Relaxed surfaces of Pr4PdO7 (C2/m)

Miller indices refer to the conventional cell with roughly a = 13.3 Å, b = 4.1 Å, c = 9.4 Å, beta = 133.1°. A slab's termination, or an adsorbate's site, needn't be the most stable one. Unless it was free, the lattice is the bulk crystal's, which may come from another functional.

A (20-1) slab (14 O, 2 Pd and 8 Pr atoms), relaxed in r2SCAN+rVV10 with the first 10 atoms held:
24
Lattice="4.0268 0 0 -2.0134 6.6978 0 0 0 27.9155" pbc="T T F"
O 2.013 3.027 11.609
Pr 0 4.16 12.098
O 2.013 6.032 12.551
Pr 2.013 1.138 12.879
O 0 2.156 13.502
O 0 4.839 14.414
Pr 2.013 5.858 15.037
O 2.013 0.963 15.364
Pr 0 2.835 15.818
O 2.013 3.968 16.307
O 2.013 4.425 7.844
Pr 0 5.505 8.383
O 0 0.769 8.744
Pr 2.013 2.551 9.262
O 0 3.701 9.725
Pd 0 0.065 10.631
O 0 6.585 10.63
Pd 2.013 0.233 17.285
O 0 0.41 17.285
O 0 3.294 18.191
Pr 2.013 4.444 18.653
O 0 6.226 19.171
Pr 0 1.491 19.533
O 2.013 2.57 20.072

A (111) slab (56 O, 8 Pd and 32 Pr atoms), relaxed in r2SCAN+rVV10 with the first 38 atoms held:
96
Lattice="9.0191 0 0 3.1387 13.5184 0 0 0 27.2996" pbc="T T F"
Pr 4.77 5.569 11.892
Pr 6.339 12.328 11.892
Pr 2.161 2.615 12.104
O 7.457 5.945 12.111
Pr 3.73 9.375 12.104
O 9.026 12.705 12.111
Pd 5.394 1.147 12.182
Pd 6.963 7.906 12.182
O 4.899 3.107 12.254
Pr 10.196 6.437 12.261
O 6.469 9.866 12.254
Pr 11.765 13.196 12.261
Pr 7.587 3.484 12.473
Pr 9.156 10.243 12.473
O 1.797 0.299 12.89
O 3.367 7.058 12.89
O 9.691 4.251 13.152
O 11.261 11.01 13.152
O 6.742 1.433 13.65
O 8.311 8.193 13.65
O 5.362 5.375 14.148
O 6.931 12.134 14.148
O 2.668 2.568 14.41
O 4.237 9.327 14.41
Pr 7.466 6.142 14.827
Pr 9.036 12.901 14.827
Pr 4.857 3.189 15.038
O 10.154 6.519 15.046
Pr 6.427 9.948 15.038
O 11.723 13.278 15.046
Pd 8.09 1.72 15.117
Pd 9.66 8.479 15.117
Pr 2.304 0.251 15.196
O 7.596 3.681 15.188
Pr 3.873 7.01 15.196
O 9.165 10.44 15.188
Pr 1.264 4.057 15.408
Pr 2.834 10.816 15.408
O 1.102 0.411 8.148
O 10.496 11.059 8.311
O 9.049 4.262 8.354
O 6.357 1.4 8.499
O 7.773 8.153 8.661
Pr 3.612 11.802 8.929
Pr 2.145 4.849 9.035
Pr 8.574 1.99 9.111
O 4.717 5.303 9.15
Pd 4.432 7.332 9.19
Pr 9.941 8.973 9.187
O 3.983 9.276 9.172
O 6.234 12.068 9.226
Pd 2.662 0.574 9.319
Pr 7.683 5.816 9.328
Pr 9.103 12.673 9.334
O 2.472 2.592 9.52
Pr 5.026 2.822 9.557
Pr 6.427 9.697 9.614
O 9.831 6.52 9.883
O 11.191 13.227 10.041
O 6.989 3.746 10.265
O 8.525 10.482 10.256
O 4.284 0.693 10.587
O 5.383 7.768 10.919
O 4.207 11.544 11.203
O 2.629 4.836 11.262
O 8.996 2.015 11.442
O 10.551 8.78 11.425
O 4.502 0.845 15.874
O 6.057 7.611 15.858
O 3.405 4.79 16.038
O 4.965 11.6 16.097
O 0.651 1.858 16.381
O 10.769 8.933 16.712
O 8.064 5.88 17.035
O 9.667 12.662 17.044
O 7.001 9.917 17.258
O 5.222 3.106 17.416
Pr 10.027 6.804 17.743
Pr 11.765 13.447 17.685
O 3.562 7.034 17.78
Pr 7.37 3.81 17.972
Pd 3.373 9.052 17.98
Pr 9.089 10.471 17.966
O 2.051 0.35 18.128
Pr 5.113 0.653 18.113
Pd 1.603 2.294 18.109
O 1.317 4.322 18.15
O 2.939 11.076 18.073
Pr 6.479 7.636 18.188
Pr 3.889 4.777 18.265
Pr 5.561 11.342 18.371
O 7.28 1.473 18.639
O 8.696 8.226 18.801
O 6.005 5.364 18.946
O 7.696 12.085 18.988
O 4.932 9.215 19.152

A (20-3) slab (28 O, 4 Pd and 16 Pr atoms), relaxed in r2SCAN+rVV10 with the first 20 atoms held:
48
Lattice="4.0268 0 0 -2.0134 15.1398 0 0 0 27.3713" pbc="T T F"
O 2.013 12.233 11.707
Pr 0 6.178 12.137
Pr 2.013 2.785 12.209
O 0 8.687 12.218
Pd 2.013 8.687 12.218
Pr 2.013 14.59 12.228
Pr 0 11.197 12.299
O 2.013 5.142 12.73
O 0 1.81 12.967
O 0 13.29 13.65
O 2.013 10.041 13.722
O 0 6.381 14.405
O 2.013 3.05 14.642
Pr 0 8.741 15.144
Pr 2.013 12.135 15.072
Pr 0 2.013 15.234
Pr 2.013 5.407 15.162
Pd 0 14.644 15.153
O 2.013 14.644 15.153
O 0 11.098 15.664
O 0 1.361 8.09
O 2.013 9.508 8.521
O 0 6.333 8.626
Pr 2.013 0.418 9.023
Pr 2.013 5.329 9.285
Pr 0 8.589 9.264
Pd 0 2.84 9.363
Pr 2.013 11.79 9.365
O 2.013 14.073 9.406
O 2.013 2.868 9.619
O 0 10.974 10.042
O 0 4.308 10.749
O 2.013 7.295 10.711
O 2.013 0.339 11.364
O 2.013 7.852 16.008
O 0 3.883 16.623
O 2.013 0.897 16.66
O 2.013 12.357 17.329
O 2.013 5.323 17.752
Pd 0 5.351 18.008
O 0 9.258 17.965
Pr 0 11.541 18.007
Pr 2.013 2.862 18.086
Pr 2.013 14.742 18.107
Pr 2.013 7.774 18.348
O 0 1.858 18.746
O 0 13.823 18.85
O 0 6.83 19.281

A (100) slab (21 O, 3 Pd and 12 Pr atoms), relaxed in r2SCAN+rVV10 with the first 16 atoms held:
36
Lattice="4.0268 0 0 0 9.2179 0 0 0 30.0951" pbc="T T F"
O 0 3.245 12.197
Pr 2.013 8.397 12.6
Pr 0 5.471 12.675
O 2.013 1.405 13.078
O 0 8.656 13.765
Pr 0 1.84 14.233
O 2.013 6.487 14.2
O 0 4.65 15.048
Pd 2.013 4.65 15.048
O 2.013 2.813 15.895
Pr 0 7.461 15.862
O 0 0.645 16.33
O 2.013 7.896 17.017
Pr 0 3.83 17.42
Pr 2.013 0.904 17.495
O 0 6.056 17.898
Pr 0 3.716 8.037
O 0 5.957 8.341
O 2.013 4.033 8.909
O 0 1.983 9.524
Pr 2.013 6.509 9.529
Pd 0 0.066 10.191
O 2.013 9.013 10.244
Pr 2.013 2.701 11.029
O 0 7.394 11.057
O 2.013 5.226 11.45
O 2.013 4.075 18.645
O 0 1.907 19.039
Pr 2.013 6.6 19.066
Pd 0 0.017 19.904
O 2.013 0.288 19.851
Pr 2.013 2.792 20.566
O 0 7.318 20.571
O 2.013 5.268 21.187
O 0 3.344 21.754
Pr 0 5.585 22.058

A (001) slab (14 O, 2 Pd and 8 Pr atoms), relaxed in r2SCAN+rVV10 with the first 9 atoms held:
24
Lattice="4.0268 0 0 -2.0134 6.6405 0 0 0 28.1916" pbc="T T F"
Pr 2.013 4.999 11.871
O 2.013 2.655 12.445
Pr 0 1.987 13.435
O 0 4.462 13.721
Pd 0 6.34 14.471
O 2.013 6.34 14.471
O 2.013 1.579 15.222
Pr 2.013 4.054 15.507
O 0 3.386 16.497
Pd 0 0.211 7.725
O 0 6.461 7.736
O 0 1.815 8.808
Pr 0 4.281 8.83
O 2.013 3.731 9.745
Pr 2.013 1.307 10.352
O 0 5.491 10.735
O 0 0.757 11.53
Pr 0 1.031 17.08
O 2.013 5.335 17.344
O 2.013 0.58 18.328
Pr 0 4.732 18.546
O 0 2.329 19.182
O 2.013 4.248 19.996
Pr 2.013 2.059 20.113

A (001) slab (28 O, 4 Pd and 16 Pr atoms), relaxed in r2SCAN+rVV10 with the first 16 atoms held:
48
Lattice="4.0268 0 0 0 13.2809 0 0 0 28.9421" pbc="T T F"
O 2.013 2.655 12.445
O 0 9.295 12.445
Pr 0 1.987 13.435
Pr 2.013 8.627 13.435
O 0 4.462 13.721
O 2.013 11.102 13.721
Pd 0 6.34 14.471
O 2.013 6.34 14.471
O 0 12.981 14.471
Pd 2.013 12.981 14.471
O 2.013 1.579 15.222
O 0 8.219 15.222
Pr 2.013 4.054 15.507
Pr 0 10.694 15.507
O 0 3.386 16.497
O 2.013 10.026 16.497
Pd 0 0.195 7.727
O 2.013 13.096 7.732
O 0 1.788 8.844
Pr 0 4.101 8.833
Pr 2.013 10.813 8.879
O 2.013 8.491 8.972
O 2.013 3.68 9.702
O 0 10.437 9.83
Pr 0 8.056 10.335
Pr 2.013 1.217 10.388
O 0 5.452 10.591
O 2.013 12.135 10.787
O 0 0.758 11.543
O 2.013 7.332 11.61
Pr 2.013 5.027 11.874
Pr 0 11.647 11.934
Pr 2.013 7.675 17.008
Pr 0 1.013 17.068
O 0 11.989 17.332
O 2.013 5.282 17.399
O 0 7.186 18.155
O 2.013 0.588 18.351
Pr 0 4.823 18.554
Pr 2.013 11.266 18.607
O 2.013 8.884 19.112
O 0 2.36 19.24
O 0 10.83 19.97
Pr 2.013 1.939 20.109
O 2.013 4.252 20.098
Pr 0 8.508 20.063
Pd 2.013 5.845 21.215
O 0 6.225 21.21

A (20-1) slab (21 O, 3 Pd and 12 Pr atoms), relaxed in r2SCAN+rVV10 with the first 14 atoms held:
36
Lattice="4.0268 0 0 -2.0134 6.6978 0 0 0 34.5493" pbc="T T F"
O 0 2.156 13.502
O 0 4.839 14.414
Pr 2.013 5.858 15.037
O 2.013 0.963 15.364
Pr 0 2.835 15.818
O 2.013 3.968 16.307
O 0 0.298 17.275
Pd 2.013 0.298 17.275
O 0 3.325 18.243
Pr 2.013 4.458 18.731
O 0 6.33 19.185
Pr 0 1.435 19.513
O 2.013 2.454 20.136
O 2.013 5.137 21.048
O 2.013 4.439 7.83
Pr 0 5.513 8.374
O 0 0.775 8.746
Pr 2.013 2.564 9.248
O 0 3.717 9.715
Pd 0 0.062 10.626
O 0 6.565 10.646
O 2.013 3.006 11.568
Pr 0 4.185 12.098
O 2.013 6.025 12.551
Pr 2.013 1.116 12.875
Pr 0 6.177 21.674
O 0 1.268 21.999
Pr 2.013 3.108 22.452
O 0 4.286 22.981
Pd 0 0.533 23.923
O 2.013 0.728 23.903
O 2.013 3.576 24.834
Pr 0 4.729 25.302
O 2.013 6.518 25.803
Pr 2.013 1.78 26.175
O 0 2.854 26.719
